Relaxed structures from a DFT study of MeSH adsorbed on bare RuAl(110)

They can include metastable forms and reference structures, such as a clean host or a free molecule. Learned potentials proposed many of the starting structures, and made any amorphous part.

A slab (Al32CH4Ru32S), relaxed in r2SCAN+rVV10 with the first 32 atoms held:
70
Lattice="11.9071 0 0 -5.9535 8.4196 0 0 0 27" pbc="T T F"
Al 1.488 0 5
Al 4.465 0 5
Al 7.442 0 5
Al 10.419 0 5
Ru 0 2.105 5
Ru 2.977 2.105 5
Ru 5.954 2.105 5
Ru 8.93 2.105 5
Al -1.488 4.21 5
Al 1.488 4.21 5
Al 4.465 4.21 5
Al 7.442 4.21 5
Ru -2.977 6.315 5
Ru 0 6.315 5
Ru 2.977 6.315 5
Ru 5.954 6.315 5
Ru 0 0 7.105
Ru 2.977 0 7.105
Ru 5.954 0 7.105
Ru 8.93 0 7.105
Al -1.488 2.105 7.105
Al 1.488 2.105 7.105
Al 4.465 2.105 7.105
Al 7.442 2.105 7.105
Ru -2.977 4.21 7.105
Ru 0 4.21 7.105
Ru 2.977 4.21 7.105
Ru 5.954 4.21 7.105
Al -4.465 6.315 7.105
Al -1.488 6.315 7.105
Al 1.488 6.315 7.105
Al 4.465 6.315 7.105
Al 1.482 0.003 9.185
Al 4.471 0.003 9.187
Ru -0.005 2.11 9.19
Ru 2.976 2.111 9.201
Ru 5.958 2.11 9.191
Ru 8.931 2.101 9.19
Al -1.498 4.21 9.189
Al 1.496 4.207 9.207
Al 4.458 4.208 9.212
Al 7.452 4.209 9.189
Ru -2.977 6.319 9.191
Ru -0.005 6.308 9.19
Ru 2.978 6.308 9.195
Ru 5.958 6.309 9.189
Al 1.484 8.416 9.186
Al 4.471 8.416 9.187
Ru 2.971 0.004 11.272
Ru 5.956 0 11.287
Al 1.477 2.118 11.275
Al 4.471 2.109 11.278
Al 7.452 2.094 11.29
Al 10.417 2.101 11.288
Ru -2.974 4.21 11.3
Ru -0.028 4.218 11.275
Ru 5.992 4.205 11.272
Al -4.462 6.319 11.289
Al -1.496 6.327 11.29
Al 1.487 6.312 11.266
Al 4.473 6.305 11.271
Ru -5.953 8.418 11.294
Ru 2.983 8.416 11.274
Ru 2.982 4.213 11.435
S 3.059 4.156 13.778
H 4.278 4.585 14.171
H 2.419 6.458 14.201
H 1.081 5.302 14.393
C 2.134 5.485 14.605
H 2.317 5.432 15.677

A slab (Al32CH4Ru32S), relaxed in r2SCAN+rVV10 with the first 32 atoms held:
70
Lattice="11.9071 0 0 -5.9535 8.4196 0 0 0 27" pbc="T T F"
Al 1.488 0 5
Al 4.465 0 5
Al 7.442 0 5
Al 10.419 0 5
Ru 0 2.105 5
Ru 2.977 2.105 5
Ru 5.954 2.105 5
Ru 8.93 2.105 5
Al -1.488 4.21 5
Al 1.488 4.21 5
Al 4.465 4.21 5
Al 7.442 4.21 5
Ru -2.977 6.315 5
Ru 0 6.315 5
Ru 2.977 6.315 5
Ru 5.954 6.315 5
Ru 0 0 7.105
Ru 2.977 0 7.105
Ru 5.954 0 7.105
Ru 8.93 0 7.105
Al -1.488 2.105 7.105
Al 1.488 2.105 7.105
Al 4.465 2.105 7.105
Al 7.442 2.105 7.105
Ru -2.977 4.21 7.105
Ru 0 4.21 7.105
Ru 2.977 4.21 7.105
Ru 5.954 4.21 7.105
Al -4.465 6.315 7.105
Al -1.488 6.315 7.105
Al 1.488 6.315 7.105
Al 4.465 6.315 7.105
Al 1.486 0.001 9.188
Al 10.423 -0.001 9.181
Ru 0 2.107 9.188
Ru 2.971 2.111 9.188
Ru 5.956 2.115 9.191
Ru 8.932 2.098 9.188
Al -1.496 4.21 9.201
Al 1.484 4.21 9.177
Al 4.46 4.209 9.247
Al 7.46 4.206 9.203
Ru -2.976 6.316 9.194
Ru 0.001 6.313 9.193
Ru 2.97 6.309 9.19
Ru 5.96 6.299 9.194
Al -1.489 8.416 9.18
Al 1.486 8.417 9.186
Al 4.46 2.073 11.228
Al 4.464 6.369 11.217
Ru -0.004 0.027 11.283
Ru 8.932 0.018 11.274
Al -1.489 2.137 11.286
Al 1.508 2.111 11.289
Al 7.429 2.094 11.274
Ru 0.032 4.203 11.272
Ru 8.902 4.208 11.345
Al -1.485 6.281 11.294
Al 1.492 6.324 11.308
Al -4.473 6.353 11.274
Ru -2.966 8.417 11.279
Ru -0.009 8.414 11.272
Ru 2.987 4.241 11.432
Ru 5.939 4.225 11.48
H 7.427 4.63 12.363
S 4.421 4.245 13.223
H 4.525 6.621 13.825
C 4.473 5.671 14.368
H 3.567 5.639 14.972
H 5.356 5.554 14.996

A slab (Al32CH4Ru32S), relaxed in rev-vdW-DF2 with the first 32 atoms held:
70
Lattice="11.9714 0 0 -5.9857 8.465 0 0 0 27.1458" pbc="T T F"
Al 1.496 0 5.027
Al 4.489 0 5.027
Al 7.482 0 5.027
Al 10.475 0 5.027
Ru 0 2.116 5.027
Ru 2.993 2.116 5.027
Ru 5.986 2.116 5.027
Ru 8.978 2.116 5.027
Al -1.496 4.233 5.027
Al 1.496 4.233 5.027
Al 4.489 4.233 5.027
Al 7.482 4.233 5.027
Ru -2.993 6.349 5.027
Ru 0 6.349 5.027
Ru 2.993 6.349 5.027
Ru 5.986 6.349 5.027
Ru 0 0 7.143
Ru 2.993 0 7.143
Ru 5.986 0 7.143
Ru 8.978 0 7.143
Al -1.496 2.116 7.143
Al 1.496 2.116 7.143
Al 4.489 2.116 7.143
Al 7.482 2.116 7.143
Ru -2.993 4.233 7.143
Ru 0 4.233 7.143
Ru 2.993 4.233 7.143
Ru 5.986 4.233 7.143
Al -4.489 6.349 7.143
Al -1.496 6.349 7.143
Al 1.496 6.349 7.143
Al 4.489 6.349 7.143
Al 1.496 0 9.228
Al 7.483 -0.001 9.226
Al 10.475 0.008 9.225
Ru 0 2.122 9.246
Ru 2.985 2.119 9.234
Ru 5.995 2.12 9.233
Ru 8.977 2.122 9.246
Al -1.497 4.232 9.238
Al 1.507 4.231 9.235
Al 7.472 4.234 9.235
Ru -2.994 6.343 9.248
Ru 0.002 6.341 9.248
Ru 2.985 6.343 9.233
Ru 5.993 6.344 9.234
Al -1.496 8.456 9.225
Al 4.49 4.231 9.294
Ru 0.006 0.028 11.324
Ru 8.97 0.029 11.319
Al 4.492 2.035 11.266
Ru 0.033 4.228 11.323
Ru 8.945 4.234 11.324
Al 4.487 6.421 11.271
Ru -3.003 8.431 11.323
Ru 0.012 8.429 11.32
Al -1.499 2.149 11.383
Al 1.525 2.117 11.386
Al 7.454 2.119 11.389
Al -1.494 6.314 11.387
Al 1.531 6.338 11.393
Al 7.448 6.342 11.39
Ru 3.026 4.224 11.472
Ru 5.953 4.226 11.472
S 4.49 4.248 13.273
H 4.495 5.325 14.128
H 4.478 2.021 14.16
C 4.483 3.011 14.635
H 5.392 3.144 15.235
H 3.574 3.154 15.233

A slab (Al32CH4Ru32S), relaxed in vdW-DF2 with the first 32 atoms held:
70
Lattice="12.2309 0 0 -6.1155 8.6486 0 0 0 27.7344" pbc="T T F"
Al 1.528 0 5.136
Al 4.586 0 5.136
Al 7.644 0 5.136
Al 10.702 0 5.136
Ru 0 2.162 5.136
Ru 3.058 2.162 5.136
Ru 6.116 2.162 5.136
Ru 9.173 2.162 5.136
Al -1.529 4.324 5.136
Al 1.529 4.324 5.136
Al 4.586 4.324 5.136
Al 7.644 4.324 5.136
Ru -3.058 6.487 5.136
Ru 0 6.487 5.136
Ru 3.058 6.487 5.136
Ru 6.116 6.487 5.136
Ru 0 0 7.298
Ru 3.058 0 7.298
Ru 6.116 0 7.298
Ru 9.173 0 7.298
Al -1.528 2.162 7.298
Al 1.529 2.162 7.298
Al 4.586 2.162 7.298
Al 7.644 2.162 7.298
Ru -3.058 4.324 7.298
Ru 0 4.324 7.298
Ru 3.058 4.324 7.298
Ru 6.116 4.324 7.298
Al -4.586 6.487 7.298
Al -1.528 6.487 7.298
Al 1.529 6.487 7.298
Al 4.586 6.487 7.298
Al 1.528 0.001 9.423
Al 7.645 0 9.422
Al 10.702 0.009 9.425
Ru 0 2.17 9.443
Ru 3.049 2.17 9.429
Ru 6.125 2.171 9.429
Ru 9.172 2.171 9.443
Al -1.529 4.325 9.432
Al 1.542 4.323 9.446
Al 7.63 4.326 9.447
Ru -3.059 6.48 9.445
Ru 0.002 6.479 9.444
Ru 3.049 6.478 9.429
Ru 6.123 6.479 9.43
Al -1.529 8.64 9.425
Al 4.587 4.323 9.499
Al 4.59 2.058 11.49
Al 4.584 6.586 11.498
Ru 0.019 0.033 11.573
Ru 9.152 0.034 11.569
Al -1.533 2.182 11.626
Al 1.559 2.181 11.624
Al 7.614 2.183 11.627
Ru 0.013 4.321 11.575
Ru 9.16 4.328 11.575
Al -1.526 6.468 11.629
Al 1.564 6.462 11.63
Al 7.609 6.465 11.628
Ru -3.08 8.614 11.573
Ru 0.024 8.612 11.569
Ru 3.102 4.318 11.722
Ru 6.071 4.319 11.722
S 4.583 4.349 13.685
H 4.586 5.433 14.516
H 4.555 2.113 14.609
C 4.563 3.094 15.081
H 3.66 3.244 15.669
H 5.463 3.224 15.679

A slab (Al32CH4Ru32S), relaxed in RPBE with the first 32 atoms held:
70
Lattice="12.0857 0 0 -6.0428 8.5458 0 0 0 27.405" pbc="T T F"
Al 1.51 0 5.075
Al 4.532 0 5.075
Al 7.554 0 5.075
Al 10.575 0 5.075
Ru 0 2.137 5.075
Ru 3.022 2.137 5.075
Ru 6.043 2.137 5.075
Ru 9.064 2.137 5.075
Al -1.51 4.273 5.075
Al 1.51 4.273 5.075
Al 4.532 4.273 5.075
Al 7.554 4.273 5.075
Ru -3.022 6.41 5.075
Ru 0 6.41 5.075
Ru 3.022 6.41 5.075
Ru 6.043 6.41 5.075
Ru 0 0 7.212
Ru 3.022 0 7.212
Ru 6.043 0 7.212
Ru 9.064 0 7.212
Al -1.51 2.137 7.212
Al 1.51 2.137 7.212
Al 4.532 2.137 7.212
Al 7.554 2.137 7.212
Ru -3.022 4.273 7.212
Ru 0 4.273 7.212
Ru 3.022 4.273 7.212
Ru 6.043 4.273 7.212
Al -4.532 6.41 7.212
Al -1.51 6.41 7.212
Al 1.51 6.41 7.212
Al 4.532 6.41 7.212
Al 1.51 0.001 9.321
Al 7.554 0.001 9.319
Al 10.575 0.01 9.32
Ru 0.001 2.144 9.328
Ru 3.015 2.141 9.319
Ru 6.05 2.141 9.318
Ru 9.062 2.143 9.328
Al -1.511 4.274 9.331
Al 1.521 4.273 9.332
Al 7.543 4.275 9.332
Ru -3.023 6.404 9.329
Ru 0.003 6.403 9.329
Ru 3.015 6.406 9.316
Ru 6.048 6.406 9.317
Al -1.511 8.538 9.32
Al 4.532 4.272 9.389
Ru 0.01 0.028 11.439
Ru 9.052 0.028 11.435
Al 4.535 2.062 11.367
Ru 0.025 4.27 11.441
Ru 9.039 4.276 11.441
Al 4.53 6.481 11.364
Ru -3.035 8.516 11.438
Ru 0.015 8.515 11.435
Al 1.536 2.146 11.468
Al 7.528 2.148 11.47
Al -1.514 2.164 11.464
Al -1.509 6.384 11.466
Al 1.541 6.395 11.471
Al 7.523 6.398 11.47
Ru 3.063 4.269 11.595
Ru 6.001 4.27 11.595
S 4.532 4.31 13.422
H 4.539 5.409 14.242
H 4.513 2.113 14.417
C 4.52 3.122 14.846
H 3.614 3.295 15.439
H 5.428 3.28 15.44

A slab (Al32CH4Ru32S), relaxed in rev-vdW-DF2 with the first 32 atoms held:
70
Lattice="11.9714 0 0 -5.9857 8.465 0 0 0 27.1458" pbc="T T F"
Al 1.496 0 5.027
Al 4.489 0 5.027
Al 7.482 0 5.027
Al 10.475 0 5.027
Ru 0 2.116 5.027
Ru 2.993 2.116 5.027
Ru 5.986 2.116 5.027
Ru 8.978 2.116 5.027
Al -1.496 4.233 5.027
Al 1.496 4.233 5.027
Al 4.489 4.233 5.027
Al 7.482 4.233 5.027
Ru -2.993 6.349 5.027
Ru 0 6.349 5.027
Ru 2.993 6.349 5.027
Ru 5.986 6.349 5.027
Ru 0 0 7.143
Ru 2.993 0 7.143
Ru 5.986 0 7.143
Ru 8.978 0 7.143
Al -1.496 2.116 7.143
Al 1.496 2.116 7.143
Al 4.489 2.116 7.143
Al 7.482 2.116 7.143
Ru -2.993 4.233 7.143
Ru 0 4.233 7.143
Ru 2.993 4.233 7.143
Ru 5.986 4.233 7.143
Al -4.489 6.349 7.143
Al -1.496 6.349 7.143
Al 1.496 6.349 7.143
Al 4.489 6.349 7.143
Al 1.494 0.003 9.23
Al 10.48 0.001 9.222
Ru -0.001 2.122 9.238
Ru 2.987 2.124 9.234
Ru 5.99 2.127 9.236
Ru 8.98 2.112 9.236
Al -1.507 4.234 9.245
Al 1.498 4.233 9.227
Ru -2.993 6.35 9.243
Ru 0.001 6.346 9.245
Ru 2.986 6.341 9.237
Ru 5.993 6.332 9.241
Al -1.497 8.462 9.221
Al 1.495 8.462 9.228
Al 4.487 4.231 9.296
Al 7.493 4.229 9.251
Ru -0.004 0.034 11.321
Ru 8.98 0.02 11.312
Al 4.49 2.073 11.296
Ru 0.032 4.228 11.316
Al 4.491 6.409 11.291
Ru -0.008 8.447 11.31
Ru -2.983 8.46 11.317
Al 1.52 2.125 11.375
Al 7.463 2.098 11.354
Al -1.501 2.154 11.372
Ru 8.937 4.229 11.386
Al -1.499 6.311 11.385
Al -4.505 6.395 11.354
Al 1.511 6.352 11.399
Ru 5.971 4.244 11.538
Ru 3.016 4.258 11.475
H 7.465 4.637 12.442
S 4.444 4.236 13.301
H 4.552 6.631 13.897
C 4.499 5.676 14.447
H 3.587 5.646 15.057
H 5.39 5.559 15.078

A slab (Al32CH4Ru32S), relaxed in vdW-DF2 with the first 32 atoms held:
70
Lattice="12.2309 0 0 -6.1155 8.6486 0 0 0 27.7344" pbc="T T F"
Al 1.528 0 5.136
Al 4.586 0 5.136
Al 7.644 0 5.136
Al 10.702 0 5.136
Ru 0 2.162 5.136
Ru 3.058 2.162 5.136
Ru 6.116 2.162 5.136
Ru 9.173 2.162 5.136
Al -1.529 4.324 5.136
Al 1.529 4.324 5.136
Al 4.586 4.324 5.136
Al 7.644 4.324 5.136
Ru -3.058 6.487 5.136
Ru 0 6.487 5.136
Ru 3.058 6.487 5.136
Ru 6.116 6.487 5.136
Ru 0 0 7.298
Ru 3.058 0 7.298
Ru 6.116 0 7.298
Ru 9.173 0 7.298
Al -1.528 2.162 7.298
Al 1.529 2.162 7.298
Al 4.586 2.162 7.298
Al 7.644 2.162 7.298
Ru -3.058 4.324 7.298
Ru 0 4.324 7.298
Ru 3.058 4.324 7.298
Ru 6.116 4.324 7.298
Al -4.586 6.487 7.298
Al -1.528 6.487 7.298
Al 1.529 6.487 7.298
Al 4.586 6.487 7.298
Al 1.526 0.005 9.428
Al 10.707 0.002 9.42
Ru -0.001 2.169 9.435
Ru 3.05 2.177 9.429
Ru 6.12 2.182 9.431
Ru 9.174 2.161 9.432
Al -1.541 4.327 9.445
Al 1.531 4.325 9.43
Ru -3.058 6.486 9.441
Ru 0.001 6.483 9.441
Ru 3.049 6.474 9.432
Ru 6.125 6.463 9.439
Al -1.53 8.646 9.419
Al 1.527 8.646 9.426
Al 4.583 4.326 9.514
Al 7.658 4.321 9.452
Al 4.593 2.099 11.514
Al 4.587 6.568 11.507
Ru -0.004 0.043 11.569
Ru 9.17 0.023 11.56
Al 7.619 2.143 11.591
Al -1.54 2.206 11.618
Al 1.558 2.177 11.618
Ru 0.029 4.318 11.564
Ru 9.122 4.321 11.64
Al -1.531 6.443 11.626
Al -4.608 6.547 11.587
Al 1.549 6.479 11.643
Ru -3.049 8.642 11.566
Ru -0.004 8.622 11.558
Ru 3.096 4.349 11.751
Ru 6.094 4.335 11.82
H 7.62 4.849 12.68
S 4.541 4.263 13.68
H 4.625 6.677 14.294
C 4.591 5.734 14.84
H 5.483 5.625 15.457
H 3.694 5.689 15.456

A slab (Al32CH4Ru32S), relaxed in RPBE with the first 32 atoms held:
70
Lattice="12.0857 0 0 -6.0428 8.5458 0 0 0 27.405" pbc="T T F"
Al 1.51 0 5.075
Al 4.532 0 5.075
Al 7.554 0 5.075
Al 10.575 0 5.075
Ru 0 2.137 5.075
Ru 3.022 2.137 5.075
Ru 6.043 2.137 5.075
Ru 9.064 2.137 5.075
Al -1.51 4.273 5.075
Al 1.51 4.273 5.075
Al 4.532 4.273 5.075
Al 7.554 4.273 5.075
Ru -3.022 6.41 5.075
Ru 0 6.41 5.075
Ru 3.022 6.41 5.075
Ru 6.043 6.41 5.075
Ru 0 0 7.212
Ru 3.022 0 7.212
Ru 6.043 0 7.212
Ru 9.064 0 7.212
Al -1.51 2.137 7.212
Al 1.51 2.137 7.212
Al 4.532 2.137 7.212
Al 7.554 2.137 7.212
Ru -3.022 4.273 7.212
Ru 0 4.273 7.212
Ru 3.022 4.273 7.212
Ru 6.043 4.273 7.212
Al -4.532 6.41 7.212
Al -1.51 6.41 7.212
Al 1.51 6.41 7.212
Al 4.532 6.41 7.212
Al 1.508 0.004 9.323
Al 10.58 0.002 9.318
Ru 0 2.142 9.32
Ru 3.016 2.145 9.317
Ru 6.046 2.148 9.32
Ru 9.064 2.132 9.319
Al -1.52 4.275 9.339
Al 1.511 4.275 9.322
Al 7.566 4.27 9.344
Ru -3.022 6.411 9.325
Ru 0.001 6.408 9.325
Ru 3.017 6.404 9.322
Ru 6.049 6.394 9.326
Al -1.511 8.543 9.316
Al 1.509 8.543 9.321
Al 4.529 4.274 9.391
Ru 0 0.033 11.437
Ru 9.062 0.022 11.428
Al 4.531 2.098 11.388
Al 7.537 2.128 11.438
Ru 0.027 4.271 11.432
Al -4.544 6.45 11.439
Al 4.533 6.471 11.392
Ru -3.015 8.544 11.434
Ru -0.006 8.535 11.427
Al -1.515 2.172 11.453
Al 1.532 2.153 11.456
Ru 9.025 4.274 11.505
Al -1.512 6.379 11.462
Al 1.521 6.41 11.477
Ru 3.052 4.301 11.602
Ru 6.024 4.289 11.661
H 7.536 4.69 12.539
S 4.491 4.241 13.438
H 4.583 6.613 14.15
C 4.534 5.638 14.655
H 5.421 5.496 15.286
H 3.62 5.573 15.259
